Relaxed structures: R-3m CaGa2As2(11-20) on F-43m InP(110)

2 cells of CaGa2As2(11-20) on 5 of InP(110), with [1-100] along [1-1-2]; the film is strained by +4.7% and +2.4% in the plane and −1.4% along its normal. The learned potential PET-MAD placed the film on the substrate, for up to three pairs of terminations. DFT then relaxed up to 6 Å on each side of the interface, with the rest of the substrate held and the rest of the film rigid, and the same atoms of each slab alone.

The interface (48 As, 24 Ca, 48 Ga, 55 In and 55 P atoms), relaxed in r2SCAN+rVV10:
230
Lattice="4.162 5.886 0 -12.4861 11.772 0 0 0 60.48" pbc="T T F"
P -2.083 4.235 7.845
P 2.079 4.235 7.845
P -10.407 10.121 7.845
P -6.245 10.121 7.845
P -2.083 10.121 7.845
In -4.165 5.468 8.505
In -0.003 5.468 8.505
In -8.327 11.354 8.505
In -4.165 11.354 8.505
In -8.327 17.24 8.505
In -2.079 2.93 10.065
In -6.241 8.816 10.065
In -2.078 8.816 10.065
In -10.403 14.702 10.065
In -6.24 14.702 10.065
P 0.002 1.466 10.165
P -4.16 7.352 10.165
P 0.002 7.352 10.165
P -8.322 13.238 10.165
P -4.16 13.238 10.165
P -2.08 4.383 12.199
P 2.082 4.383 12.199
P -10.404 10.269 12.199
P -6.242 10.269 12.199
P -2.08 10.269 12.199
In -4.16 5.865 12.259
In 0.002 5.865 12.259
In -8.322 11.752 12.259
In -4.16 11.752 12.259
In -8.322 17.637 12.259
P 0 1.472 14.305
In -2.081 2.943 14.305
In 2.081 2.943 14.305
P -4.162 7.357 14.305
P 0 7.357 14.305
In -6.243 8.829 14.305
In -2.081 8.829 14.305
P -8.324 13.243 14.305
P -4.162 13.244 14.305
In -6.243 14.715 14.305
In 0 0 16.386
P -2.081 4.415 16.386
P 2.081 4.415 16.386
In -4.162 5.886 16.386
In 0 5.886 16.386
P -10.405 10.3 16.386
P -6.243 10.3 16.386
P -2.081 10.3 16.386
In -8.324 11.772 16.386
In -4.162 11.772 16.386
P 0 1.472 18.467
In -2.081 2.943 18.467
In 2.081 2.943 18.467
P -4.162 7.357 18.467
P 0 7.357 18.467
In -6.243 8.829 18.467
In -2.081 8.829 18.467
P -8.324 13.243 18.467
P -4.162 13.244 18.467
In -6.243 14.715 18.467
In 0 0 20.548
P -2.081 4.415 20.548
P 2.081 4.415 20.548
In -4.162 5.886 20.548
In 0 5.886 20.548
P -10.405 10.3 20.548
P -6.243 10.3 20.548
P -2.081 10.3 20.548
In -8.324 11.772 20.548
In -4.162 11.772 20.548
P 0 1.472 22.629
In -2.081 2.943 22.629
In 2.081 2.943 22.629
P -4.162 7.357 22.629
P 0 7.357 22.629
In -6.243 8.829 22.629
In -2.081 8.829 22.629
P -8.324 13.243 22.629
P -4.162 13.244 22.629
In -6.243 14.715 22.629
In -4.16 5.789 24.633
In -4.2 11.703 24.641
P -2.002 4.47 24.695
P -2.112 10.234 24.743
P -10.45 10.306 24.677
P -6.303 10.275 24.685
In -8.38 11.783 24.738
In 0.004 0.08 24.755
P 2.131 4.434 24.772
In 0.084 5.96 24.764
P -4.207 7.17 26.737
In -6.234 8.699 26.682
P -4.219 13.19 26.693
In -6.338 14.628 26.676
P 0.023 1.673 26.77
P 0.121 7.528 26.829
In -2.16 8.672 26.782
In -1.999 3.23 26.92
P -8.364 13.136 26.903
In -10.311 14.817 26.948
In -4.437 11.36 28.379
P -10.49 10.156 28.703
In -8.23 11.258 28.702
In -4.455 5.715 28.826
P -6.223 9.753 28.922
In -12.175 12.125 28.898
P 2.31 4.706 28.996
P -1.978 4.806 29.046
In 0.241 6.236 29.029
P -2.302 10.012 29.021
Ga 0.489 2.078 31.002
Ga -1.558 3.474 30.999
Ca -2.494 7.6 30.965
As 0.395 8.074 31.017
As -9.857 15.344 31
Ga -3.202 11.285 31.071
As -5.28 6.647 31.205
Ca -10.826 10.43 31.332
As -7.855 11.641 31.327
Ga -5.54 12.397 31.323
Ca -4.49 4.427 32.947
As -1.629 5.277 32.905
Ga 2.528 5.214 32.969
Ga 0.563 6.629 32.995
Ga -5.611 8.353 32.98
Ga -7.631 9.741 32.965
As -3.413 9.67 32.982
As -5.613 14.188 33.022
As -11.884 12.487 33.103
Ca -8.96 13.491 33.1
Ga -1.493 3.8 34.936
As -5.499 6.682 34.922
Ca -2.508 7.432 34.93
Ga 0.488 2.336 34.999
As 0.456 8.274 34.956
Ca -10.836 10.418 35.018
Ga -3.543 11.219 34.988
As -7.818 11.275 34.959
Ga -5.59 12.597 35.012
As -9.746 15.473 34.986
Ca -4.606 4.539 36.919
Ga 2.63 5.267 36.916
As -1.597 5.387 36.921
Ga 0.638 6.751 36.921
Ga -5.694 8.21 36.916
As -3.462 9.576 36.916
Ga -7.686 9.694 36.921
As -11.786 12.519 36.916
Ca -8.768 13.368 36.919
As -5.76 14.216 36.921
Ga 0.549 2.324 38.876
Ga -1.443 3.808 38.88
As -5.543 6.633 38.876
Ca -2.525 7.482 38.879
As 0.483 8.33 38.88
Ca -10.849 10.425 38.879
Ga -3.613 11.153 38.876
As -7.841 11.273 38.88
Ga -5.605 12.637 38.88
As -9.705 15.462 38.876
Ca -4.606 4.539 40.838
Ga 2.63 5.267 40.835
As -1.597 5.387 40.84
Ga 0.638 6.751 40.84
Ga -5.694 8.21 40.835
As -3.462 9.576 40.835
Ga -7.686 9.694 40.84
As -11.786 12.519 40.835
Ca -8.768 13.368 40.838
As -5.76 14.216 40.84
Ga 0.549 2.324 42.794
Ga -1.443 3.808 42.799
As -5.543 6.633 42.794
Ca -2.525 7.482 42.797
As 0.483 8.33 42.799
Ca -10.849 10.425 42.797
Ga -3.613 11.153 42.794
As -7.841 11.273 42.799
Ga -5.605 12.637 42.799
As -9.705 15.462 42.794
Ca -4.606 4.539 44.757
Ga 2.63 5.267 44.754
As -1.597 5.387 44.758
Ga 0.638 6.751 44.758
Ga -5.694 8.21 44.754
As -3.462 9.576 44.754
Ga -7.686 9.694 44.758
As -11.786 12.519 44.754
Ca -8.768 13.368 44.757
As -5.76 14.216 44.758
Ga 0.549 2.324 46.713
Ga -1.443 3.808 46.718
As -5.543 6.633 46.713
Ca -2.525 7.482 46.716
As 0.483 8.33 46.718
Ca -10.849 10.425 46.716
Ga -3.613 11.153 46.713
As -7.841 11.273 46.718
Ga -5.605 12.637 46.718
As -9.705 15.462 46.713
Ca -4.61 4.536 48.649
Ca -8.772 13.365 48.649
Ga 2.67 5.311 48.65
As -1.617 5.375 48.656
Ga 0.592 6.711 48.656
Ga -5.654 8.254 48.65
As -3.443 9.587 48.652
Ga -7.732 9.654 48.656
As -11.767 12.53 48.652
As -5.779 14.204 48.656
As -5.532 6.623 50.649
As -9.694 15.452 50.649
Ga 0.507 2.284 50.682
Ga -1.409 3.849 50.686
Ca -2.529 7.478 50.711
As 0.47 8.337 50.658
Ca -10.853 10.421 50.711
Ga -3.655 11.113 50.682
As -7.854 11.28 50.658
Ga -5.571 12.678 50.686
Ga 2.822 5.648 52.202
Ga 0.435 6.36 52.2
Ga -5.502 8.591 52.202
Ga -7.889 9.303 52.2
Ca -4.615 4.54 52.456
Ca -8.777 13.369 52.456
As -3.378 9.6 52.645
As -11.702 12.543 52.645
As -1.689 5.36 52.655
As -5.851 14.19 52.655

The strained slab of R-3m CaGa2As2(11-20) alone (48 As, 24 Ca and 48 Ga atoms), relaxed in r2SCAN+rVV10:
120
Lattice="4.162 5.886 0 -12.4861 11.772 0 0 0 35.84" pbc="T T F"
As -5.426 6.69 7.094
As 0.409 8.262 7.093
As -7.915 11.205 7.093
As -9.588 15.519 7.094
Ca -2.509 7.476 7.273
Ca -10.833 10.419 7.273
Ga 0.777 2.745 7.533
Ga -1.631 3.379 7.529
Ga -3.385 11.574 7.533
Ga -5.793 12.208 7.529
Ca -4.588 4.533 9.004
Ca -8.75 13.362 9.004
Ga 2.617 5.246 9.061
As -1.57 5.376 9.077
Ga 0.689 6.764 9.061
Ga -5.707 8.189 9.061
As -3.446 9.575 9.078
Ga -7.635 9.707 9.061
As -11.771 12.518 9.078
As -5.732 14.205 9.077
Ga 0.606 2.365 11.092
Ga -1.458 3.763 11.093
As -5.501 6.644 11.07
Ca -2.505 7.476 11.091
As 0.488 8.308 11.071
Ca -10.829 10.419 11.091
Ga -3.556 11.194 11.092
As -7.836 11.251 11.071
Ga -5.62 12.591 11.093
As -9.663 15.473 11.07
Ca -4.583 4.534 13.021
Ga 2.652 5.263 13.018
As -1.575 5.383 13.023
Ga 0.661 6.747 13.023
Ga -5.672 8.206 13.018
As -3.439 9.571 13.018
Ga -7.663 9.69 13.023
As -11.763 12.514 13.018
Ca -8.745 13.363 13.021
As -5.737 14.212 13.023
Ga 0.571 2.32 14.977
Ga -1.42 3.804 14.982
As -5.52 6.628 14.977
Ca -2.502 7.477 14.98
As 0.506 8.326 14.982
Ca -10.826 10.42 14.98
Ga -3.591 11.149 14.977
As -7.818 11.269 14.982
Ga -5.582 12.633 14.982
As -9.682 15.457 14.977
Ca -4.583 4.534 16.94
Ga 2.652 5.263 16.937
As -1.575 5.383 16.941
Ga 0.661 6.747 16.941
Ga -5.672 8.206 16.937
As -3.439 9.571 16.937
Ga -7.663 9.69 16.941
As -11.763 12.514 16.937
Ca -8.745 13.363 16.94
As -5.737 14.212 16.941
Ga 0.571 2.32 18.896
Ga -1.42 3.804 18.901
As -5.52 6.628 18.896
Ca -2.502 7.477 18.899
As 0.506 8.326 18.901
Ca -10.826 10.42 18.899
Ga -3.591 11.149 18.896
As -7.818 11.269 18.901
Ga -5.582 12.633 18.901
As -9.682 15.457 18.896
Ca -4.583 4.534 20.858
Ga 2.652 5.263 20.855
As -1.575 5.383 20.86
Ga 0.661 6.747 20.86
Ga -5.672 8.206 20.855
As -3.439 9.571 20.855
Ga -7.663 9.69 20.86
As -11.763 12.514 20.855
Ca -8.745 13.363 20.858
As -5.737 14.212 20.86
Ga 0.571 2.32 22.815
Ga -1.42 3.804 22.819
As -5.52 6.628 22.815
Ca -2.502 7.477 22.818
As 0.506 8.326 22.819
Ca -10.826 10.42 22.818
Ga -3.591 11.149 22.815
As -7.818 11.269 22.819
Ga -5.582 12.633 22.819
As -9.682 15.457 22.815
Ca -4.588 4.532 24.751
Ga 2.692 5.306 24.752
As -1.594 5.37 24.758
Ga 0.614 6.707 24.758
Ga -5.632 8.249 24.752
Ga -7.71 9.649 24.758
As -3.421 9.582 24.754
As -11.745 12.525 24.754
Ca -8.75 13.361 24.751
As -5.756 14.199 24.758
Ga 0.529 2.28 26.784
Ga -1.386 3.845 26.787
As -5.509 6.619 26.75
Ca -2.507 7.474 26.813
As 0.493 8.332 26.76
Ca -10.831 10.417 26.813
Ga -3.633 11.109 26.784
As -7.831 11.275 26.76
Ga -5.548 12.674 26.787
As -9.671 15.448 26.75
Ga 2.845 5.643 28.303
Ga 0.458 6.356 28.302
Ga -5.479 8.586 28.303
Ga -7.867 9.299 28.302
Ca -4.592 4.535 28.557
Ca -8.754 13.364 28.557
As -3.355 9.596 28.747
As -11.679 12.539 28.747
As -1.667 5.356 28.756
As -5.829 14.185 28.756
